Relaxed structures from a DFT study of Al (Fm-3m); in shear on (111) along [-1-12]

They can include metastable forms, forms that only their symmetry keeps from distorting, and reference structures, such as a clean host or a free molecule. Many lattices were held, and may come from another functional.

The crystal (Al), relaxed in r2SCAN with its shear strain held at 1.4% and its other strains free:
{"group": "C2/m", "cell": {"a": 4.888, "b": 2.818, "c": 2.803, "beta": 124.74}, "sites": [["Al", "2a", 0, 0, 0]]}

The crystal (Al), relaxed in r2SCAN with its shear strain held at 3.5% and its other strains free:
{"group": "C2/m", "cell": {"a": 4.893, "b": 2.815, "c": 2.778, "beta": 123.92}, "sites": [["Al", "2a", 0, 0, 0]]}

The crystal (Al), relaxed in r2SCAN with its shear strain held at 7% and its other strains free:
{"group": "C2/m", "cell": {"a": 4.896, "b": 2.81, "c": 2.742, "beta": 122.44}, "sites": [["Al", "2a", 0, 0, 0]]}

The crystal (Al), relaxed in r2SCAN with its shear strain held at 10.5% and its other strains free:
{"group": "C2/m", "cell": {"a": 4.896, "b": 2.806, "c": 2.714, "beta": 120.82}, "sites": [["Al", "2a", 0, 0, 0]]}

The crystal (Al), relaxed in r2SCAN with its shear strain held at 14% and its other strains free:
{"group": "C2/m", "cell": {"a": 4.886, "b": 2.803, "c": 2.692, "beta": 119.03}, "sites": [["Al", "2a", 0, 0, 0]]}

The crystal (Al), relaxed in r2SCAN with its shear strain held at 17.5% and its other strains free:
{"group": "C2/m", "cell": {"a": 4.872, "b": 2.801, "c": 2.679, "beta": 117.12}, "sites": [["Al", "2a", 0, 0, 0]]}

The crystal (Al), relaxed in r2SCAN with its shear strain held at 21% and its other strains free:
{"group": "C2/m", "cell": {"a": 4.854, "b": 2.799, "c": 2.672, "beta": 115.13}, "sites": [["Al", "2a", 0, 0, 0]]}

The crystal (Al), relaxed in r2SCAN with its shear strain held at 24.5% and its other strains free:
{"group": "C2/m", "cell": {"a": 4.834, "b": 2.799, "c": 2.67, "beta": 113.09}, "sites": [["Al", "2a", 0, 0, 0]]}

The crystal (Al), relaxed in r2SCAN with its shear strain held at 28% and its other strains free:
{"group": "C2/m", "cell": {"a": 4.813, "b": 2.8, "c": 2.673, "beta": 111.04}, "sites": [["Al", "2a", 0, 0, 0]]}

The crystal (Al), relaxed in r2SCAN with its shear strain held at 22.61% and its other strains free:
{"group": "C2/m", "cell": {"a": 4.845, "b": 2.798, "c": 2.671, "beta": 114.19}, "sites": [["Al", "2a", 0, 0, 0]]}

The crystal (Al), relaxed in PBEsol with its shear strain held at 1.4% and its other strains free:
{"group": "C2/m", "cell": {"a": 4.923, "b": 2.837, "c": 2.822, "beta": 124.74}, "sites": [["Al", "2a", 0, 0, 0]]}

The crystal (Al), relaxed in PBEsol with its shear strain held at 3.5% and its other strains free:
{"group": "C2/m", "cell": {"a": 4.927, "b": 2.832, "c": 2.799, "beta": 123.91}, "sites": [["Al", "2a", 0, 0, 0]]}

The crystal (Al), relaxed in PBEsol with its shear strain held at 7% and its other strains free:
{"group": "C2/m", "cell": {"a": 4.93, "b": 2.826, "c": 2.763, "beta": 122.41}, "sites": [["Al", "2a", 0, 0, 0]]}

The crystal (Al), relaxed in PBEsol with its shear strain held at 10.5% and its other strains free:
{"group": "C2/m", "cell": {"a": 4.931, "b": 2.82, "c": 2.735, "beta": 120.79}, "sites": [["Al", "2a", 0, 0, 0]]}

The crystal (Al), relaxed in PBEsol with its shear strain held at 14% and its other strains free:
{"group": "C2/m", "cell": {"a": 4.921, "b": 2.816, "c": 2.714, "beta": 119.0}, "sites": [["Al", "2a", 0, 0, 0]]}

The crystal (Al), relaxed in PBEsol with its shear strain held at 17.5% and its other strains free:
{"group": "C2/m", "cell": {"a": 4.906, "b": 2.814, "c": 2.701, "beta": 117.08}, "sites": [["Al", "2a", 0, 0, 0]]}

The crystal (Al), relaxed in PBEsol with its shear strain held at 21% and its other strains free:
{"group": "C2/m", "cell": {"a": 4.888, "b": 2.811, "c": 2.694, "beta": 115.09}, "sites": [["Al", "2a", 0, 0, 0]]}

The crystal (Al), relaxed in PBEsol with its shear strain held at 24.5% and its other strains free:
{"group": "C2/m", "cell": {"a": 4.867, "b": 2.811, "c": 2.691, "beta": 113.06}, "sites": [["Al", "2a", 0, 0, 0]]}

The crystal (Al), relaxed in PBEsol with its shear strain held at 28% and its other strains free:
{"group": "C2/m", "cell": {"a": 4.845, "b": 2.814, "c": 2.692, "beta": 111.02}, "sites": [["Al", "2a", 0, 0, 0]]}

The crystal (Al), relaxed in PBEsol with its shear strain held at 22.68% and its other strains free:
{"group": "C2/m", "cell": {"a": 4.878, "b": 2.811, "c": 2.692, "beta": 114.12}, "sites": [["Al", "2a", 0, 0, 0]]}

The crystal (Al), relaxed in RPBE with its shear strain held at 1.4% and its other strains free:
{"group": "C2/m", "cell": {"a": 4.979, "b": 2.87, "c": 2.855, "beta": 124.74}, "sites": [["Al", "2a", 0, 0, 0]]}

The crystal (Al), relaxed in RPBE with its shear strain held at 3.5% and its other strains free:
{"group": "C2/m", "cell": {"a": 4.983, "b": 2.865, "c": 2.831, "beta": 123.9}, "sites": [["Al", "2a", 0, 0, 0]]}

The crystal (Al), relaxed in RPBE with its shear strain held at 7% and its other strains free:
{"group": "C2/m", "cell": {"a": 4.985, "b": 2.859, "c": 2.795, "beta": 122.39}, "sites": [["Al", "2a", 0, 0, 0]]}

The crystal (Al), relaxed in RPBE with its shear strain held at 10.5% and its other strains free:
{"group": "C2/m", "cell": {"a": 4.984, "b": 2.853, "c": 2.767, "beta": 120.76}, "sites": [["Al", "2a", 0, 0, 0]]}

The crystal (Al), relaxed in RPBE with its shear strain held at 14% and its other strains free:
{"group": "C2/m", "cell": {"a": 4.974, "b": 2.85, "c": 2.747, "beta": 118.95}, "sites": [["Al", "2a", 0, 0, 0]]}

The crystal (Al), relaxed in RPBE with its shear strain held at 17.5% and its other strains free:
{"group": "C2/m", "cell": {"a": 4.958, "b": 2.848, "c": 2.733, "beta": 117.03}, "sites": [["Al", "2a", 0, 0, 0]]}

The crystal (Al), relaxed in RPBE with its shear strain held at 21% and its other strains free:
{"group": "C2/m", "cell": {"a": 4.938, "b": 2.846, "c": 2.726, "beta": 115.03}, "sites": [["Al", "2a", 0, 0, 0]]}

The crystal (Al), relaxed in RPBE with its shear strain held at 24.5% and its other strains free:
{"group": "C2/m", "cell": {"a": 4.917, "b": 2.847, "c": 2.724, "beta": 113.0}, "sites": [["Al", "2a", 0, 0, 0]]}

The crystal (Al), relaxed in RPBE with its shear strain held at 28% and its other strains free:
{"group": "C2/m", "cell": {"a": 4.894, "b": 2.85, "c": 2.725, "beta": 110.95}, "sites": [["Al", "2a", 0, 0, 0]]}

The crystal (Al), relaxed in RPBE with its shear strain held at 22.4% and its other strains free:
{"group": "C2/m", "cell": {"a": 4.93, "b": 2.846, "c": 2.725, "beta": 114.22}, "sites": [["Al", "2a", 0, 0, 0]]}
